Relaxed structures from a DFT study of these cases, among others:
- the reaction Y(NMe2)2* + F* + Ga(NMe2)3(g) → Y(NMe2)3* + GaF(NMe2)2(g) at a top Y atom (originally bonded to 8 F) on YF3(010)
- the etch reaction YF3(s) + 3 HNMe2(g) → Y(NMe2)3(g) + 3 HF(g) of bulk YF3 (Pnma)
- the reaction Y* + 3 F* + 3 Ga(NMe2)3(g) → Y vacancy + Y(NMe2)3(g) + 3 GaF(NMe2)2(g) at a top Y atom (originally bonded to 8 F) on YF3(010)
- the reaction Y* + 3 F* + 3 HNMe2(g) → Y vacancy + Y(NMe2)3(g) + 3 HF(g) at a top Y atom (originally bonded to 8 F) on YF3(010)
- a top Y atom (originally bonded to 8 F) carrying 2 NMe2 (the surface has 2 F fewer) on YF3(010)
- a top Y atom (originally bonded to 8 F) carrying 3 NMe2 (the surface has 3 F fewer) on YF3(010)
- the reaction Y(NMe2)2* + F* + HNMe2(g) → Y(NMe2)3* + HF(g) at a top Y atom (originally bonded to 8 F) on YF3(010)
- the reaction Y(NMe2)3* → Y vacancy + Y(NMe2)3(g) at a top Y atom (originally bonded to 8 F) on YF3(010)

They can include metastable forms and reference structures, such as a clean host or a free molecule. Learned potentials proposed many of the starting structures, and made any amorphous part.

A slab (C4F106H12N2Y36), relaxed in r2SCAN+rVV10 with the first 36 atoms held:
160
Lattice="13.0249 0 0 4.3416 12.7437 0 0 0 30" pbc="T T F"
F 1.567 1.014 6
F 5.909 1.014 6
F 10.25 1.014 6
F 4.946 4.2 6
F 9.287 4.2 6
F 13.629 4.2 6
F 5.909 7.386 6
F 10.25 7.386 6
F 14.592 7.386 6
F 4.946 10.572 6
F 9.287 10.572 6
F 13.629 10.572 6
F 3.89 0.137 7.216
F 8.231 0.137 7.216
F 12.573 0.137 7.216
F 2.623 3.323 7.216
F 6.965 3.323 7.216
F 11.306 3.323 7.216
F 3.889 6.509 7.216
F 8.231 6.509 7.216
F 12.573 6.509 7.216
F 6.965 9.695 7.216
F 11.306 9.695 7.216
F 15.648 9.695 7.216
Y 4.694 2.387 7.258
Y 9.035 2.386 7.258
Y 13.377 2.387 7.258
Y 6.161 5.572 7.258
Y 10.502 5.572 7.258
Y 14.844 5.572 7.258
Y 4.694 8.758 7.258
Y 9.035 8.758 7.258
Y 13.377 8.758 7.258
Y 6.161 11.944 7.258
Y 10.502 11.944 7.258
Y 14.844 11.944 7.258
F 1.618 1.056 8.571
F 5.963 1.059 8.569
F 10.301 1.055 8.572
F 4.895 4.244 8.571
F 9.239 4.243 8.578
F 13.575 4.244 8.573
F 5.961 7.429 8.572
F 10.297 7.427 8.58
F 14.644 7.43 8.572
F 4.895 10.613 8.571
F 9.237 10.615 8.573
F 13.577 10.612 8.571
F 3.819 2.14 9.386
F 8.163 2.148 9.388
F 12.497 2.141 9.389
F 2.694 5.329 9.386
F 7.041 5.327 9.392
F 11.374 5.332 9.392
F 3.822 8.512 9.389
F 8.161 8.518 9.389
F 12.498 8.508 9.395
F 7.035 11.698 9.391
F 11.376 11.698 9.389
F 15.721 11.696 9.388
Y 2.46 0.832 10.68
Y 6.81 0.836 10.678
Y 11.145 0.825 10.684
F 1.792 3.045 10.682
F 6.134 3.047 10.688
F 10.477 3.043 10.699
Y 4.046 4.017 10.675
Y 8.401 4.019 10.704
Y 12.718 4.021 10.688
F 4.718 6.233 10.689
F 9.055 6.239 10.707
F 13.401 6.229 10.693
Y 2.461 7.203 10.681
Y 6.81 7.208 10.681
Y 11.14 7.196 10.711
F 6.139 9.419 10.687
F 10.48 9.42 10.701
F 14.821 9.415 10.683
Y 4.055 10.386 10.682
Y 8.397 10.393 10.687
Y 12.733 10.386 10.681
F 4.721 12.599 10.684
F 9.062 12.607 10.682
F 13.407 12.597 10.676
F 3.82 2.138 11.971
F 8.177 2.132 11.964
F 12.511 2.126 11.969
F 2.682 5.322 11.97
F 7.02 5.328 11.97
F 11.351 5.32 11.975
F 3.825 8.51 11.978
F 8.177 8.517 11.973
F 12.513 8.511 11.978
F 7.034 11.702 11.981
F 11.387 11.707 11.976
F 15.726 11.686 11.975
F 10.313 1.03 12.803
F 1.628 1.057 12.801
F 5.964 1.059 12.791
F 4.872 4.243 12.79
F 13.568 4.229 12.796
F 5.976 7.441 12.801
F 14.652 7.429 12.796
F 4.9 10.608 12.8
F 9.232 10.646 12.804
F 13.583 10.614 12.797
F 9.2 4.246 12.86
F 10.331 7.443 12.865
F 12.585 0.123 14.141
Y 4.689 2.384 14.095
Y 9.056 2.37 14.128
Y 13.365 2.374 14.096
F 2.62 3.321 14.15
F 6.968 3.329 14.092
F 11.276 3.275 14.114
Y 6.149 5.563 14.083
Y 14.837 5.562 14.092
F 3.89 6.501 14.139
F 8.254 6.489 14.133
F 12.572 6.486 14.127
Y 4.697 8.756 14.107
Y 9.055 8.79 14.121
Y 13.382 8.758 14.1
F 11.317 9.719 14.121
Y 6.163 11.943 14.112
Y 14.858 11.929 14.111
Y 10.52 11.96 14.104
F 8.248 0.124 14.174
F 3.891 0.15 14.168
Y 10.452 5.584 14.202
F 6.968 9.709 14.179
F 15.651 9.68 14.153
F 1.554 1.013 15.375
F 5.93 1.042 15.366
F 10.284 0.979 15.392
F 4.951 4.186 15.363
F 13.624 4.184 15.369
F 5.9 7.368 15.372
F 14.596 7.366 15.366
F 4.936 10.57 15.373
F 9.335 10.61 15.394
F 13.641 10.558 15.377
N 9.348 4.121 15.753
N 10.177 7.445 15.762
H 12.285 7.523 16.039
H 11.427 4.511 16.19
H 7.558 5.231 16.168
H 8.076 7.485 16.195
H 7.41 3.493 16.465
C 8.11 4.335 16.504
C 11.362 7.881 16.502
C 10.511 4.089 16.647
H 11.409 8.972 16.638
C 9.048 7.619 16.686
H 10.811 3.077 16.951
H 9.055 8.618 17.149
H 9.06 6.894 17.511
H 11.389 7.441 17.509
H 8.303 4.528 17.564
H 10.339 4.681 17.552

A slab (C6F105H18N3Y36), relaxed in r2SCAN+rVV10 with the first 36 atoms held:
168
Lattice="13.0249 0 0 4.3416 12.7437 0 0 0 30" pbc="T T F"
F 1.567 1.014 6
F 5.909 1.014 6
F 10.25 1.014 6
F 4.946 4.2 6
F 9.287 4.2 6
F 13.629 4.2 6
F 5.909 7.386 6
F 10.25 7.386 6
F 14.592 7.386 6
F 4.946 10.572 6
F 9.287 10.572 6
F 13.629 10.572 6
F 3.89 0.137 7.216
F 8.231 0.137 7.216
F 12.573 0.137 7.216
F 2.623 3.323 7.216
F 6.965 3.323 7.216
F 11.306 3.323 7.216
F 3.889 6.509 7.216
F 8.231 6.509 7.216
F 12.573 6.509 7.216
F 6.965 9.695 7.216
F 11.306 9.695 7.216
F 15.648 9.695 7.216
Y 4.694 2.387 7.258
Y 9.035 2.386 7.258
Y 13.377 2.387 7.258
Y 6.161 5.572 7.258
Y 10.502 5.572 7.258
Y 14.844 5.572 7.258
Y 4.694 8.758 7.258
Y 9.035 8.758 7.258
Y 13.377 8.758 7.258
Y 6.161 11.944 7.258
Y 10.502 11.944 7.258
Y 14.844 11.944 7.258
F 1.621 1.059 8.571
F 5.964 1.067 8.569
F 10.292 1.055 8.569
F 4.9 4.241 8.57
F 9.248 4.241 8.591
F 13.583 4.241 8.575
F 5.958 7.417 8.575
F 10.288 7.418 8.594
F 14.649 7.433 8.561
F 4.898 10.616 8.568
F 9.236 10.615 8.572
F 13.568 10.614 8.568
F 3.818 2.144 9.398
F 12.491 2.143 9.389
F 8.163 2.168 9.414
F 2.706 5.331 9.374
F 7.048 5.313 9.415
F 11.389 5.333 9.387
F 3.832 8.518 9.372
F 8.152 8.515 9.377
F 12.494 8.491 9.398
F 7.033 11.697 9.384
F 11.362 11.703 9.384
F 15.722 11.697 9.372
Y 2.472 7.224 10.643
Y 2.463 0.828 10.672
Y 11.124 0.819 10.669
Y 6.804 0.851 10.681
F 1.78 3.044 10.695
F 6.111 3.045 10.714
F 10.479 3.029 10.71
Y 4.054 4.018 10.669
Y 12.721 4.03 10.695
F 4.716 6.229 10.7
F 9.052 6.236 10.723
F 13.431 6.223 10.706
Y 6.818 7.196 10.681
F 6.153 9.416 10.689
F 10.479 9.411 10.713
F 14.826 9.422 10.658
Y 4.063 10.394 10.672
Y 8.397 10.384 10.678
Y 12.707 10.373 10.664
F 4.722 12.604 10.677
F 9.042 12.626 10.679
F 13.391 12.597 10.672
Y 8.449 4.031 10.76
Y 11.131 7.161 10.774
F 2.643 5.319 11.936
F 11.379 5.273 11.943
F 3.859 8.515 11.945
F 8.216 8.484 11.946
F 15.713 11.68 11.945
F 8.157 2.149 11.992
F 12.504 2.105 11.962
F 3.756 2.177 12.02
F 7.035 5.313 12.001
F 12.516 8.5 11.967
F 7.026 11.695 11.965
F 11.36 11.718 11.959
F 1.627 1.024 12.799
F 10.308 1.037 12.791
F 5.917 1.08 12.784
F 4.814 4.271 12.807
F 6.005 7.439 12.804
F 14.712 7.504 12.752
F 4.899 10.613 12.79
F 13.56 10.601 12.763
F 9.193 10.654 12.785
F 13.548 4.177 12.907
F 9.253 4.236 12.993
F 10.383 7.367 12.975
Y 13.294 2.22 14.042
Y 14.89 5.663 13.995
F 12.704 6.513 14.029
F 8.202 0.121 14.146
F 12.579 0.064 14.091
Y 4.65 2.407 14.118
F 6.879 3.31 14.099
Y 6.163 5.565 14.096
F 3.902 6.528 14.065
Y 4.696 8.758 14.092
Y 9.062 8.756 14.098
Y 13.351 8.756 14.086
F 6.958 9.678 14.143
F 11.292 9.75 14.053
F 15.656 9.701 14.131
Y 6.196 11.888 14.108
Y 14.826 11.901 14.068
Y 10.481 11.97 14.078
F 3.862 0.175 14.166
Y 8.997 2.36 14.158
F 8.242 6.51 14.245
F 11.296 3.187 14.294
F 2.427 3.386 14.372
Y 10.53 5.551 14.668
H 13.237 4.363 15.037
F 14.664 7.406 15.329
F 10.27 0.881 15.351
F 1.505 0.96 15.372
F 5.891 1.059 15.359
F 4.861 4.225 15.352
F 5.845 7.364 15.383
F 13.613 10.548 15.351
F 4.959 10.553 15.375
F 9.292 10.63 15.354
N 9.106 3.972 15.926
N 10.124 7.626 15.869
H 7.522 5.391 16.043
C 13.173 4.49 16.126
H 12.227 7.733 16.091
H 8.036 7.604 16.331
N 11.973 5.162 16.396
H 11.363 9.294 16.415
C 7.88 4.481 16.539
H 14.112 5.011 16.459
C 11.316 8.2 16.493
H 13.28 3.465 16.577
H 7.062 3.751 16.595
H 10.734 2.826 16.678
C 9.003 7.831 16.798
C 9.745 3.161 16.98
H 9.149 2.269 17.237
H 8.962 8.867 17.164
H 8.066 4.824 17.566
H 11.37 7.961 17.561
H 9.065 7.185 17.684
C 11.847 5.375 17.816
H 9.853 3.734 17.906
H 10.873 5.806 18.054
H 12.618 6.061 18.21
H 11.94 4.439 18.396

A slab (C6F105H18N3Y36), relaxed in r2SCAN+rVV10 with the first 36 atoms held:
168
Lattice="13.0249 0 0 4.3416 12.7437 0 0 0 30" pbc="T T F"
F 1.567 1.014 6
F 5.909 1.014 6
F 10.25 1.014 6
F 4.946 4.2 6
F 9.287 4.2 6
F 13.629 4.2 6
F 5.909 7.386 6
F 10.25 7.386 6
F 14.592 7.386 6
F 4.946 10.572 6
F 9.287 10.572 6
F 13.629 10.572 6
F 3.89 0.137 7.216
F 8.231 0.137 7.216
F 12.573 0.137 7.216
F 2.623 3.323 7.216
F 6.965 3.323 7.216
F 11.306 3.323 7.216
F 3.889 6.509 7.216
F 8.231 6.509 7.216
F 12.573 6.509 7.216
F 6.965 9.695 7.216
F 11.306 9.695 7.216
F 15.648 9.695 7.216
Y 4.694 2.387 7.258
Y 9.035 2.386 7.258
Y 13.377 2.387 7.258
Y 6.161 5.572 7.258
Y 10.502 5.572 7.258
Y 14.844 5.572 7.258
Y 4.694 8.758 7.258
Y 9.035 8.758 7.258
Y 13.377 8.758 7.258
Y 6.161 11.944 7.258
Y 10.502 11.944 7.258
Y 14.844 11.944 7.258
F 1.621 1.059 8.571
F 5.964 1.067 8.569
F 10.292 1.055 8.569
F 4.9 4.241 8.57
F 9.248 4.241 8.591
F 13.583 4.24 8.575
F 5.958 7.417 8.575
F 10.288 7.418 8.594
F 14.649 7.433 8.561
F 4.898 10.616 8.568
F 9.236 10.615 8.572
F 13.568 10.614 8.568
F 3.818 2.144 9.398
F 12.491 2.143 9.389
F 8.163 2.168 9.414
F 2.706 5.331 9.374
F 7.048 5.313 9.415
F 11.389 5.333 9.387
F 3.832 8.518 9.372
F 8.152 8.515 9.377
F 12.494 8.491 9.398
F 7.033 11.697 9.384
F 11.362 11.703 9.384
F 15.722 11.697 9.372
Y 2.472 7.224 10.643
Y 2.463 0.828 10.672
Y 11.124 0.819 10.669
Y 6.804 0.85 10.681
F 1.78 3.044 10.695
F 6.111 3.045 10.714
F 10.479 3.028 10.71
Y 4.054 4.018 10.669
Y 12.721 4.03 10.695
F 4.716 6.229 10.7
F 9.052 6.236 10.723
F 13.431 6.223 10.706
Y 6.818 7.196 10.681
F 6.153 9.416 10.689
F 10.48 9.411 10.713
F 14.826 9.422 10.658
Y 4.063 10.394 10.672
Y 8.397 10.384 10.678
Y 12.707 10.373 10.664
F 4.721 12.604 10.677
F 9.042 12.626 10.679
F 13.391 12.597 10.672
Y 8.448 4.031 10.76
Y 11.131 7.161 10.774
F 2.643 5.319 11.936
F 11.379 5.273 11.943
F 3.859 8.515 11.946
F 8.216 8.484 11.946
F 15.713 11.68 11.945
F 8.157 2.149 11.992
F 12.504 2.105 11.962
F 3.756 2.176 12.02
F 7.034 5.313 12.001
F 12.516 8.5 11.968
F 7.026 11.695 11.965
F 11.36 11.718 11.959
F 1.626 1.024 12.799
F 10.308 1.037 12.791
F 5.917 1.08 12.784
F 4.813 4.271 12.807
F 6.005 7.439 12.804
F 14.712 7.504 12.752
F 4.899 10.613 12.79
F 13.56 10.601 12.763
F 9.193 10.654 12.785
F 13.548 4.177 12.907
F 9.253 4.236 12.993
F 10.383 7.367 12.975
Y 13.293 2.221 14.042
Y 14.89 5.663 13.994
F 12.704 6.513 14.029
F 8.202 0.121 14.146
F 12.579 0.064 14.091
Y 4.65 2.407 14.118
F 6.879 3.309 14.098
Y 6.163 5.565 14.096
F 3.902 6.527 14.065
Y 4.696 8.758 14.092
Y 9.062 8.756 14.098
Y 13.351 8.756 14.086
F 6.958 9.678 14.143
F 11.292 9.749 14.053
F 15.656 9.7 14.131
Y 6.196 11.888 14.108
Y 14.826 11.901 14.068
Y 10.481 11.969 14.078
F 3.863 0.175 14.166
Y 8.997 2.36 14.158
F 8.241 6.511 14.245
F 11.295 3.187 14.294
F 2.427 3.386 14.372
Y 10.529 5.551 14.668
H 13.237 4.366 15.036
F 14.664 7.405 15.329
F 10.27 0.881 15.351
F 1.506 0.96 15.372
F 5.891 1.059 15.359
F 4.861 4.225 15.351
F 5.845 7.364 15.383
F 13.613 10.548 15.352
F 4.959 10.554 15.375
F 9.292 10.63 15.354
N 9.105 3.973 15.926
N 10.124 7.625 15.869
H 7.522 5.393 16.042
C 13.171 4.486 16.126
H 12.227 7.732 16.09
H 8.037 7.6 16.333
N 11.972 5.16 16.396
H 11.363 9.293 16.416
C 7.879 4.482 16.538
H 14.11 5.002 16.465
C 11.316 8.199 16.494
H 13.273 3.458 16.57
H 7.06 3.752 16.593
H 10.732 2.827 16.678
C 9.004 7.83 16.799
C 9.743 3.16 16.979
H 9.147 2.268 17.234
H 8.961 8.868 17.162
H 8.064 4.825 17.565
H 11.37 7.959 17.561
H 9.068 7.187 17.687
C 11.846 5.372 17.816
H 9.849 3.732 17.906
H 10.873 5.805 18.055
H 12.619 6.055 18.212
H 11.936 4.436 18.395

A slab (C6F105H18N3Y36), relaxed in r2SCAN+rVV10 with the first 36 atoms held:
168
Lattice="13.0249 0 0 4.3416 12.7437 0 0 0 30" pbc="T T F"
F 1.567 1.014 6
F 5.909 1.014 6
F 10.25 1.014 6
F 4.946 4.2 6
F 9.287 4.2 6
F 13.629 4.2 6
F 5.909 7.386 6
F 10.25 7.386 6
F 14.592 7.386 6
F 4.946 10.572 6
F 9.287 10.572 6
F 13.629 10.572 6
F 3.89 0.137 7.216
F 8.231 0.137 7.216
F 12.573 0.137 7.216
F 2.623 3.323 7.216
F 6.965 3.323 7.216
F 11.306 3.323 7.216
F 3.889 6.509 7.216
F 8.231 6.509 7.216
F 12.573 6.509 7.216
F 6.965 9.695 7.216
F 11.306 9.695 7.216
F 15.648 9.695 7.216
Y 4.694 2.387 7.258
Y 9.035 2.386 7.258
Y 13.377 2.387 7.258
Y 6.161 5.572 7.258
Y 10.502 5.572 7.258
Y 14.844 5.572 7.258
Y 4.694 8.758 7.258
Y 9.035 8.758 7.258
Y 13.377 8.758 7.258
Y 6.161 11.944 7.258
Y 10.502 11.944 7.258
Y 14.844 11.944 7.258
F 10.296 1.048 8.576
F 1.618 1.051 8.573
F 5.961 1.063 8.57
F 4.905 4.242 8.57
F 9.242 4.245 8.588
F 13.591 4.232 8.574
F 5.968 7.431 8.582
F 10.301 7.43 8.554
F 14.665 7.442 8.556
F 4.909 10.607 8.581
F 9.23 10.616 8.578
F 13.57 10.615 8.572
F 11.4 5.317 9.318
F 3.818 2.146 9.396
F 12.5 2.133 9.401
F 8.167 2.158 9.41
F 2.715 5.335 9.375
F 7.053 5.328 9.424
F 3.833 8.526 9.401
F 8.172 8.519 9.409
F 12.509 8.502 9.374
F 7.029 11.693 9.406
F 11.367 11.702 9.385
F 15.727 11.689 9.387
F 13.431 6.237 10.611
Y 11.17 7.155 10.603
Y 2.454 0.842 10.686
Y 6.803 0.847 10.681
Y 11.129 0.824 10.69
F 1.776 3.049 10.69
F 10.492 3.042 10.68
F 6.122 3.051 10.711
Y 4.059 4.026 10.674
Y 12.704 4.034 10.692
F 4.729 6.244 10.702
F 9.084 6.256 10.707
Y 2.467 7.208 10.665
Y 6.844 7.197 10.701
F 10.481 9.412 10.67
F 14.774 9.389 10.676
Y 4.061 10.393 10.686
Y 8.405 10.393 10.715
Y 12.695 10.372 10.674
F 4.704 12.61 10.707
F 9.044 12.612 10.689
F 13.392 12.575 10.688
Y 8.447 4.019 10.781
F 6.194 9.411 10.758
F 11.37 5.421 11.863
F 8.143 2.103 11.98
F 3.784 2.177 12
F 12.468 2.156 12.006
F 2.669 5.326 11.955
F 7.049 5.347 12.009
F 8.379 8.424 12.025
F 12.356 8.435 12.005
F 3.781 8.531 11.987
F 7.01 11.72 11.99
F 11.33 11.688 11.963
F 15.686 11.659 11.958
F 10.3 1.045 12.8
F 1.608 1.083 12.804
F 5.912 1.065 12.785
F 4.858 4.282 12.797
F 13.538 4.254 12.798
F 14.569 7.412 12.771
F 5.963 7.487 12.794
F 4.879 10.615 12.802
F 9.159 10.647 12.844
F 13.519 10.552 12.769
F 9.249 4.156 12.894
F 11.178 9.574 14.042
F 8.192 0.118 14.114
F 12.561 0.122 14.101
Y 4.676 2.421 14.106
Y 13.327 2.371 14.094
F 6.916 3.337 14.119
Y 6.163 5.608 14.097
Y 14.852 5.581 14.051
F 3.86 6.539 14.097
Y 13.301 8.727 14.11
Y 4.656 8.775 14.117
Y 14.799 11.906 14.072
Y 6.123 11.967 14.115
Y 10.473 11.977 14.087
F 3.843 0.188 14.185
Y 9.029 2.413 14.162
F 2.538 3.363 14.239
F 12.387 6.638 14.222
F 8.144 6.701 14.161
F 6.939 9.732 14.215
F 15.599 9.671 14.178
Y 8.977 8.776 14.252
F 11.271 3.161 14.46
F 13.39 4.353 15.294
F 13.512 10.554 15.329
F 10.227 0.855 15.366
F 1.493 1.037 15.388
F 5.9 1.056 15.356
F 4.889 4.243 15.351
F 14.553 7.33 15.35
F 5.813 7.393 15.402
F 4.894 10.595 15.372
F 9.32 10.658 15.425
Y 11.108 5.294 15.607
H 7.766 5.437 15.949
N 10.131 7.586 15.983
N 9.186 3.893 16.103
H 12.223 7.915 16.265
H 8.026 7.503 16.359
H 7.075 3.88 16.528
C 7.954 4.539 16.548
H 11.211 9.367 16.537
C 11.254 8.274 16.639
C 8.955 7.841 16.833
H 10.53 2.502 16.998
H 8.846 8.914 17.068
H 8.83 2.066 17.191
C 9.534 2.915 17.155
H 14.017 5.222 17.331
H 8.032 4.912 17.58
N 11.932 5.314 17.587
H 11.298 8.05 17.711
H 8.996 7.332 17.803
H 9.511 3.374 18.15
C 13.275 5.361 18.116
H 9.958 5.507 18.296
H 13.487 6.327 18.606
C 10.989 5.502 18.664
H 13.444 4.579 18.875
H 11.145 6.454 19.203
H 11.055 4.703 19.421

A slab (C6F105H18N3Y36), relaxed in r2SCAN+rVV10 with the first 36 atoms held:
168
Lattice="13.0249 0 0 4.3416 12.7437 0 0 0 30" pbc="T T F"
F 1.567 1.014 6
F 5.909 1.014 6
F 10.25 1.014 6
F 4.946 4.2 6
F 9.287 4.2 6
F 13.629 4.2 6
F 5.909 7.386 6
F 10.25 7.386 6
F 14.592 7.386 6
F 4.946 10.572 6
F 9.287 10.572 6
F 13.629 10.572 6
F 3.89 0.137 7.216
F 8.231 0.137 7.216
F 12.573 0.137 7.216
F 2.623 3.323 7.216
F 6.965 3.323 7.216
F 11.306 3.323 7.216
F 3.889 6.509 7.216
F 8.231 6.509 7.216
F 12.573 6.509 7.216
F 6.965 9.695 7.216
F 11.306 9.695 7.216
F 15.648 9.695 7.216
Y 4.694 2.387 7.258
Y 9.035 2.386 7.258
Y 13.377 2.387 7.258
Y 6.161 5.572 7.258
Y 10.502 5.572 7.258
Y 14.844 5.572 7.258
Y 4.694 8.758 7.258
Y 9.035 8.758 7.258
Y 13.377 8.758 7.258
Y 6.161 11.944 7.258
Y 10.502 11.944 7.258
Y 14.844 11.944 7.258
F 9.216 4.245 8.547
F 1.619 1.057 8.569
F 5.969 1.071 8.58
F 10.286 1.052 8.576
F 4.893 4.236 8.572
F 13.583 4.235 8.573
F 5.959 7.422 8.575
F 10.292 7.431 8.583
F 14.641 7.422 8.573
F 4.891 10.615 8.57
F 9.242 10.623 8.575
F 13.567 10.623 8.574
F 11.372 5.323 9.343
F 3.824 2.14 9.397
F 12.489 2.129 9.396
F 8.167 2.154 9.423
F 2.7 5.33 9.394
F 7.01 5.317 9.397
F 3.818 8.499 9.383
F 8.145 8.531 9.382
F 12.501 8.502 9.398
F 7.043 11.702 9.393
F 11.375 11.726 9.4
F 15.709 11.702 9.388
Y 8.416 4.061 10.623
F 9.023 6.255 10.632
Y 2.452 0.831 10.675
Y 11.124 0.821 10.695
Y 6.813 0.855 10.698
F 1.781 3.036 10.692
F 10.443 3.015 10.66
F 6.164 3.051 10.698
Y 4.05 4.014 10.681
Y 12.68 4.027 10.681
F 4.742 6.201 10.705
F 13.384 6.213 10.721
Y 6.814 7.21 10.694
Y 15.472 7.202 10.677
F 6.125 9.411 10.684
F 10.495 9.442 10.69
F 14.822 9.418 10.672
Y 4.05 10.377 10.672
Y 8.408 10.383 10.699
Y 12.708 10.376 10.677
F 4.714 12.602 10.687
F 9.076 12.626 10.71
F 13.366 12.656 10.718
Y 11.121 7.166 10.779
F 11.206 5.201 11.855
F 3.806 2.148 11.993
F 12.454 2.132 11.994
F 2.688 5.306 11.977
F 7.187 5.302 12.047
F 3.824 8.493 11.963
F 8.156 8.499 11.956
F 12.547 8.518 11.963
F 7.029 11.702 11.973
F 11.365 11.732 11.986
F 15.715 11.676 11.953
F 8.317 2.454 12.143
F 1.623 1.065 12.79
F 6.031 1.151 12.808
F 4.939 4.214 12.796
F 13.535 4.23 12.793
F 5.954 7.398 12.797
F 14.641 7.419 12.786
F 10.369 7.516 12.827
F 4.889 10.605 12.786
F 9.215 10.607 12.805
F 13.567 10.624 12.786
F 10.281 1 12.853
F 12.604 0.115 14.1
F 3.894 0.157 14.128
Y 13.329 2.346 14.066
Y 4.638 2.385 14.105
Y 6.171 5.577 14.133
Y 14.821 5.591 14.07
F 3.874 6.465 14.117
Y 4.705 8.74 14.104
Y 9.098 8.659 14.135
Y 13.356 8.752 14.1
F 15.657 9.65 14.111
F 11.334 9.76 14.11
Y 6.171 11.913 14.095
Y 10.475 11.944 14.092
Y 14.9 11.856 14.091
F 8.203 0.127 14.238
F 2.541 3.362 14.23
F 7.151 3.473 14.214
F 12.593 6.546 14.23
F 6.951 9.675 14.162
Y 9.05 2.269 14.333
F 11.177 3.192 14.292
F 8.134 6.599 14.262
F 1.552 1.018 15.344
F 13.359 4.256 15.301
F 10.318 0.799 15.436
F 5.902 1.075 15.353
F 4.95 4.145 15.368
F 5.802 7.366 15.425
F 14.641 7.38 15.36
F 13.675 10.529 15.377
F 4.911 10.58 15.351
F 9.31 10.605 15.365
Y 11.172 5.349 15.632
N 10.219 7.577 16.001
H 7.774 5.289 16.116
N 9.315 3.847 16.167
H 12.309 7.954 16.251
H 8.133 7.406 16.422
H 11.266 9.387 16.512
C 11.334 8.299 16.631
H 7.244 3.705 16.745
C 8.079 4.419 16.705
C 9.043 7.829 16.856
H 10.818 2.554 16.964
H 8.878 8.907 17.01
C 9.821 2.921 17.206
H 9.172 2.038 17.335
H 14.124 5.24 17.251
N 12.051 5.374 17.588
H 8.217 4.797 17.728
H 11.4 8.092 17.705
H 9.142 7.398 17.86
C 13.415 5.401 18.062
H 9.873 3.408 18.185
H 10.11 5.6 18.377
H 13.666 6.368 18.531
C 11.157 5.587 18.701
H 13.601 4.623 18.82
H 11.344 6.541 19.222
H 11.246 4.795 19.464

A molecule (C6H18N3Y), relaxed in r2SCAN+rVV10:
28
C6H18N3Y
Y 0.019 -0.228 -0.097
N 0.705 0.799 -1.864
C 1.89 1.435 -2.383
C -0.387 0.904 -2.811
H 1.723 2.502 -2.605
H 2.237 0.971 -3.321
H 2.71 1.378 -1.663
H -0.156 0.426 -3.777
H -0.667 1.948 -3.028
H -1.293 0.409 -2.426
N -2.099 -0.34 0.295
C -3.35 0.118 -0.255
C -2.321 -1.088 1.516
H -3.902 0.759 0.451
H -4.023 -0.716 -0.513
H -3.186 0.702 -1.164
H -2.953 -1.977 1.358
H -2.804 -0.488 2.304
H -1.37 -1.452 1.935
N 1.405 -0.583 1.516
C 2.761 -0.469 1.018
C 1.404 -0.866 2.929
H 3.345 -1.392 1.167
H 3.326 0.348 1.496
H 2.769 -0.265 -0.064
H 1.924 -0.084 3.507
H 1.91 -1.817 3.165
H 0.384 -0.93 3.314
